Relaxed point defects in Sc2Si2O7 (P41212)

Each is one defect in a periodic cell, named by the atoms that it adds and removes. Nearby atoms may have rearranged, and its site needn't be the most stable one. Unless it was free, the lattice is the bulk crystal's, which may come from another functional.

Si in place of one O atom (O55Sc16Si17, charge -1, atomic moments summing to 0.5 μB), loosely relaxed in r2SCAN:
88
Lattice="6.365 6.365 0 -6.365 6.365 0 0 0 11.6231" pbc="T T T"
Si 1.503 1.518 0
O 2.026 5.444 0.487
O -4.35 5.238 0.553
O -0.352 4.207 0.814
O -0.398 10.565 0.828
Si 0.656 5.402 1.344
Sc -2.361 5.417 1.367
Sc 3.977 5.424 1.363
O -0.439 6.591 1.372
Si 0.628 11.719 1.406
O -2.665 3.385 1.535
O 5.841 6.511 1.544
Si 2.567 8.594 1.522
Sc -0.722 2.23 1.56
Sc -0.791 8.624 1.594
O -2.683 9.766 1.596
Si -3.764 8.56 1.716
O 3.503 7.368 2.088
O -2.707 7.386 2.254
O 1.184 8.686 2.372
O 1.218 2.421 2.585
O -5.153 5.178 2.921
O 1.22 5.239 2.864
O -2.235 5.172 3.443
O 4.053 5.196 3.459
O -1.03 2.769 3.779
O -0.988 9.219 3.767
Sc 4.12 7.175 4.226
Si -2.202 3.799 4.295
Sc -2.22 7.154 4.293
O 2.955 9.094 4.322
Si -2.196 10.193 4.314
O -0.219 0.434 4.436
Si -5.392 5.714 4.438
Si 0.988 5.746 4.387
O -0.203 6.839 4.382
O -3.359 9.073 4.404
Sc 0.929 2.371 4.548
Sc 0.941 8.748 4.472
O -4.191 6.712 4.962
O 2.164 6.741 4.972
O 0.888 4.377 5.24
O 0.925 10.709 5.296
O -1.997 4.368 5.809
O 4.415 4.414 5.811
O 4.346 7.288 6.325
O -1.987 7.252 6.381
O 0.376 8.528 6.647
O 0.349 2.172 6.658
Sc -3.993 7.294 7.071
Sc 2.384 7.305 7.146
Si -0.65 0.972 7.184
O 2.71 3.006 7.219
O -5.929 6.145 7.185
O 0.475 6.161 7.239
Si -0.618 7.352 7.233
Sc 0.791 4.144 7.329
Si -2.564 4.161 7.323
Si 3.83 4.169 7.308
O 2.73 9.319 7.297
Sc 0.811 10.483 7.394
O -3.594 5.334 7.839
O 2.856 5.377 7.854
O -1.192 4.128 8.176
O -1.166 10.418 8.162
O -1.181 1.212 8.702
O -1.125 7.585 8.756
O -3.944 7.578 9.035
O 2.322 7.549 9.248
O 1.022 3.655 9.367
O 1.004 9.869 9.531
Si 2.198 2.597 9.903
O 3.402 3.68 10.023
Sc 2.261 5.572 10.026
O -2.983 3.705 10.083
Sc -4.13 5.641 10.054
Si 2.23 8.933 10.098
O 0.152 12.21 10.083
O 0.227 5.924 10.245
Si 5.355 6.995 10.219
Sc -0.949 4.002 10.251
Si -0.96 7.02 10.276
Sc -0.94 10.343 10.257
O -2.157 6.013 10.804
O 4.204 5.961 10.792
O -1.157 2.017 11.066
O -0.919 8.391 11.132
O 2.024 8.392 11.621

Si in place of one Sc atom (O56Sc15Si17, charge +1), loosely relaxed in r2SCAN:
88
Lattice="6.365 6.365 0 -6.365 6.365 0 0 0 11.6231" pbc="T T T"
O -4.357 8.341 0.01
O -4.419 5.344 0.496
O 1.959 5.492 0.57
O -0.499 4.43 0.884
O -0.401 10.481 0.978
Sc 3.958 5.433 1.307
Sc -2.48 5.419 1.367
Si 0.541 5.606 1.406
O 5.908 6.567 1.41
Si 2.525 8.559 1.444
Si 0.628 11.724 1.433
O -2.736 3.368 1.495
O -0.567 6.9 1.527
Si -3.798 8.458 1.54
Si -0.648 8.774 1.464
O -2.419 9.376 1.453
Sc -0.776 2.322 1.556
O 3.47 7.351 2.055
O -3.194 7.127 2.229
O 1.041 8.694 2.166
O 1.189 2.478 2.338
O 1.092 5.325 2.901
O 1.201 11.489 2.929
O 4.026 5.125 3.342
O -2.223 5.132 3.438
O -0.974 9.163 3.472
O -1.049 2.735 3.744
Sc -2.287 7.073 4.25
Sc 4.099 7.132 4.22
O 2.908 9.064 4.242
Si -2.183 10.112 4.179
Si -2.226 3.76 4.288
O -3.356 9.007 4.264
O -0.224 0.418 4.365
Si -5.401 5.691 4.44
Sc 0.933 2.352 4.454
Si 0.927 5.749 4.453
O -0.255 6.855 4.492
Sc 0.89 8.723 4.454
O -4.216 6.681 5.019
O 2.145 6.727 4.976
O 0.893 4.341 5.256
O 0.875 10.672 5.278
O -1.941 10.637 5.712
O -2.015 4.31 5.806
O 4.36 7.237 6.312
O -2.009 7.24 6.436
O 0.363 2.146 6.628
O 0.375 8.51 6.649
Sc 2.38 7.28 7.128
Si -0.639 0.956 7.187
Si 3.84 4.132 7.243
O -5.913 6.125 7.219
Sc -4 7.281 7.159
O 2.728 2.954 7.254
Si -2.529 4.142 7.344
O 0.45 6.141 7.31
Si -0.63 7.354 7.281
O 2.743 9.312 7.331
Sc 0.832 4.103 7.357
Sc 0.835 10.461 7.362
O 2.842 5.322 7.815
O -3.54 5.332 7.894
O -1.17 10.445 8.142
O -1.147 4.092 8.196
O -1.174 1.197 8.713
O -1.082 7.694 8.843
O 2.316 7.531 9.2
O -4.102 7.572 9.238
O 1.047 9.915 9.532
O 1.066 3.617 9.589
Si 2.266 8.922 10.038
Si 2.229 2.564 10.126
O -2.931 3.686 10.118
Sc -4.102 5.595 10.057
Sc 2.254 5.591 10.06
O 3.446 3.637 10.189
Si 5.408 7.034 10.239
Sc -0.904 10.385 10.199
O 0.209 12.267 10.214
Sc -0.908 4.047 10.279
O 0.223 5.97 10.332
Si -0.935 7.096 10.357
O 4.209 6.03 10.8
O -2.189 6.151 10.851
O -0.854 2.052 11.098
O -0.733 8.46 11.294
O 2.083 8.309 11.534
